Relaxed structures from a DFT study of Ru at the Σ3 (112)[1-10] symmetric tilt grain boundary in fcc Rh

They can include metastable forms and reference structures, such as a clean host or a free molecule. Learned potentials proposed many of the starting structures, and made any amorphous part.

A slab (Rh127Ru), relaxed in r2SCAN with the first 24 atoms held:
128
Lattice="5.3749 6.5829 0 -5.3749 6.5829 0 0 0 36.99" pbc="T T F"
Rh -4.706 7.118 16.522
Rh -2.018 7.118 16.522
Rh 0.669 7.118 16.522
Rh 3.356 7.118 16.522
Rh -0.675 2.756 17.149
Rh 2.013 2.756 17.149
Rh -0.675 9.339 17.149
Rh 2.013 9.339 17.149
Rh -2.019 4.884 17.958
Rh 0.669 4.884 17.958
Rh 3.357 4.884 17.958
Rh 0.669 11.467 17.958
Rh 0.669 1.593 19.028
Rh -2.018 8.175 19.028
Rh 0.669 8.175 19.028
Rh 3.356 8.175 19.028
Rh -3.362 6.047 19.837
Rh -0.675 6.047 19.837
Rh 2.013 6.048 19.837
Rh 4.7 6.047 19.837
Rh -2.019 3.826 20.464
Rh 0.669 3.826 20.464
Rh -2.018 10.409 20.464
Rh 0.669 10.409 20.464
Rh -3.362 5.004 6.498
Rh -0.675 5.004 6.498
Rh 2.012 5.004 6.498
Rh -0.675 11.587 6.498
Rh -4.708 7.146 7.216
Rh -2.02 7.146 7.216
Rh 0.667 7.146 7.216
Rh 3.354 7.146 7.216
Rh -0.676 2.737 7.861
Rh 2.012 2.737 7.861
Rh -0.676 9.32 7.861
Rh 2.012 9.32 7.861
Rh -2.019 4.941 8.714
Rh 0.668 4.941 8.714
Rh 3.356 4.941 8.714
Rh 0.668 11.524 8.714
Rh -3.363 7.164 9.51
Rh -0.676 7.164 9.51
Rh 2.012 7.164 9.51
Rh 4.699 7.164 9.51
Rh -2.019 2.762 10.221
Rh 0.669 2.762 10.221
Rh -2.019 9.345 10.221
Rh 0.669 9.345 10.221
Rh -3.362 4.943 11.012
Rh -0.674 4.943 11.012
Rh 2.013 4.943 11.012
Rh -0.674 11.526 11.012
Rh -4.706 7.135 11.808
Rh -2.019 7.135 11.808
Rh 0.669 7.135 11.808
Rh 3.356 7.135 11.808
Rh -0.674 2.758 12.543
Rh 2.013 2.758 12.543
Rh -0.675 9.341 12.543
Rh 2.013 9.341 12.543
Rh -2.019 4.954 13.348
Rh 0.669 4.954 13.348
Rh 3.356 4.954 13.348
Rh 0.669 11.537 13.348
Rh -3.362 7.14 14.149
Rh -0.675 7.14 14.149
Rh 2.013 7.141 14.149
Rh 4.7 7.141 14.149
Rh -2.018 2.742 14.849
Rh 0.669 2.742 14.849
Rh -2.018 9.325 14.849
Rh 0.669 9.325 14.849
Rh -3.362 4.951 15.679
Rh -0.675 4.951 15.679
Rh 2.013 4.951 15.679
Rh -0.675 11.534 15.679
Rh -0.675 1.659 21.308
Rh -3.363 8.242 21.308
Rh -0.675 8.244 21.307
Rh 2.013 8.242 21.308
Rh -4.706 6.032 22.138
Rh -2.017 6.033 22.132
Rh 0.667 6.033 22.132
Rh 3.356 6.033 22.138
Rh -0.675 3.848 22.839
Rh 2.013 3.848 22.839
Rh -0.675 10.431 22.839
Rh 2.012 10.431 22.839
Rh 0.669 1.661 23.639
Rh -2.019 8.243 23.639
Rh 0.669 8.243 23.639
Rh 3.356 8.243 23.639
Rh -3.36 6.047 24.439
Rh -0.675 6.045 24.439
Rh 2.01 6.047 24.439
Rh 4.7 6.048 24.443
Rh -2.02 3.842 25.181
Rh 0.67 3.842 25.181
Rh -2.019 10.425 25.181
Rh 0.668 10.425 25.181
Rh -0.675 1.654 25.972
Rh -3.361 8.231 25.975
Rh -0.675 8.223 25.97
Rh 2.011 8.231 25.975
Rh -2.02 6.05 26.766
Rh -4.715 6.052 26.778
Rh 0.669 6.05 26.766
Rh 3.363 6.052 26.777
Rh -0.676 3.871 27.482
Rh 2.01 3.87 27.48
Rh -0.677 10.455 27.481
Rh 2.012 10.453 27.48
Rh 0.667 1.643 28.275
Rh -2.019 8.23 28.272
Rh 0.667 8.231 28.272
Rh 3.356 8.226 28.275
Rh -3.379 6.028 29.128
Rh -0.676 6.025 29.129
Rh 2.026 6.028 29.127
Ru 4.699 6.026 29.068
Rh -2.022 3.843 29.77
Rh 0.668 3.844 29.77
Rh -2.009 10.457 29.769
Rh 0.654 10.456 29.769
Rh -0.676 1.64 30.488
Rh -3.357 8.287 30.494
Rh -0.676 8.302 30.488
Rh 2.006 8.287 30.494

A slab (Rh127Ru), relaxed in r2SCAN with the first 24 atoms held:
128
Lattice="5.3749 6.5829 0 -5.3749 6.5829 0 0 0 36.99" pbc="T T F"
Rh -4.706 7.118 16.522
Rh -2.018 7.118 16.522
Rh 0.669 7.118 16.522
Rh 3.356 7.118 16.522
Rh -0.675 2.756 17.149
Rh 2.013 2.756 17.149
Rh -0.675 9.339 17.149
Rh 2.013 9.339 17.149
Rh -2.019 4.884 17.958
Rh 0.669 4.884 17.958
Rh 3.357 4.884 17.958
Rh 0.669 11.467 17.958
Rh 0.669 1.593 19.028
Rh -2.018 8.175 19.028
Rh 0.669 8.175 19.028
Rh 3.356 8.175 19.028
Rh -3.362 6.047 19.837
Rh -0.675 6.047 19.837
Rh 2.013 6.048 19.837
Rh 4.7 6.047 19.837
Rh -2.019 3.826 20.464
Rh 0.669 3.826 20.464
Rh -2.018 10.409 20.464
Rh 0.669 10.409 20.464
Rh -3.363 5.002 6.497
Rh -0.676 5.002 6.497
Rh 2.012 5.002 6.497
Rh -0.676 11.585 6.497
Rh -4.708 7.143 7.216
Rh -2.021 7.143 7.216
Rh 0.667 7.143 7.216
Rh 3.354 7.143 7.216
Rh -0.676 2.734 7.861
Rh 2.011 2.734 7.861
Rh -0.676 9.317 7.861
Rh 2.011 9.317 7.861
Rh -2.019 4.939 8.713
Rh 0.668 4.939 8.714
Rh 3.355 4.939 8.714
Rh 0.668 11.522 8.713
Rh -3.364 7.162 9.509
Rh -0.676 7.162 9.509
Rh 2.011 7.162 9.509
Rh 4.699 7.162 9.509
Rh -2.019 2.76 10.22
Rh 0.669 2.76 10.22
Rh -2.019 9.343 10.22
Rh 0.669 9.343 10.22
Rh -3.362 4.941 11.012
Rh -0.675 4.941 11.012
Rh 2.013 4.941 11.012
Rh -0.675 11.524 11.012
Rh -4.706 7.134 11.808
Rh -2.019 7.133 11.808
Rh 0.669 7.134 11.808
Rh 3.356 7.133 11.808
Rh -0.675 2.757 12.543
Rh 2.013 2.757 12.543
Rh -0.675 9.339 12.543
Rh 2.013 9.339 12.543
Rh -2.019 4.952 13.348
Rh 0.669 4.952 13.348
Rh 3.356 4.952 13.348
Rh 0.669 11.535 13.348
Rh -3.362 7.14 14.149
Rh -0.675 7.14 14.149
Rh 2.012 7.139 14.149
Rh 4.7 7.139 14.149
Rh -2.019 2.741 14.849
Rh 0.669 2.741 14.849
Rh -2.019 9.324 14.849
Rh 0.669 9.324 14.849
Rh -3.362 4.951 15.678
Rh -0.675 4.951 15.678
Rh 2.013 4.95 15.678
Rh -0.675 11.534 15.678
Rh -0.675 1.657 21.307
Rh -3.363 8.242 21.308
Rh -0.674 8.242 21.308
Rh 2.012 8.24 21.308
Rh -4.707 6.033 22.138
Rh -2.019 6.035 22.139
Rh 0.669 6.033 22.138
Rh 3.356 6.034 22.138
Rh -0.677 3.848 22.831
Rh 2.013 3.849 22.837
Rh -0.675 10.431 22.838
Rh 2.015 10.431 22.831
Rh 0.669 1.661 23.64
Rh -2.019 8.245 23.638
Rh 0.668 8.244 23.64
Rh 3.356 8.245 23.64
Rh -3.362 6.048 24.445
Rh -0.675 6.048 24.445
Rh 2.013 6.048 24.445
Rh 4.7 6.048 24.445
Rh -2.019 3.839 25.172
Rh 0.666 3.842 25.172
Rh -2.019 10.426 25.177
Rh 0.671 10.425 25.171
Rh -0.673 1.652 25.978
Rh -3.363 8.234 25.977
Rh -0.674 8.234 25.977
Rh 2.011 8.235 25.978
Rh -2.019 6.047 26.764
Rh -4.707 6.052 26.767
Rh 0.669 6.052 26.767
Rh 3.356 6.057 26.765
Rh -0.676 3.871 27.475
Rh 2.015 3.874 27.487
Rh -0.68 10.457 27.487
Rh 2.011 10.454 27.475
Rh 0.667 1.649 28.276
Rh -2.019 8.237 28.279
Rh 0.67 8.233 28.276
Rh 3.356 8.229 28.278
Rh -3.365 6.026 29.119
Rh -0.674 6.026 29.119
Rh 2.025 6.019 29.145
Rh 4.685 6.018 29.145
Ru -2.021 10.413 29.701
Rh -2.021 3.852 29.767
Rh 0.684 3.857 29.776
Rh 0.651 10.44 29.776
Rh -0.673 1.716 30.491
Rh -3.355 8.321 30.496
Rh -0.682 8.32 30.495
Rh 2.01 8.299 30.491
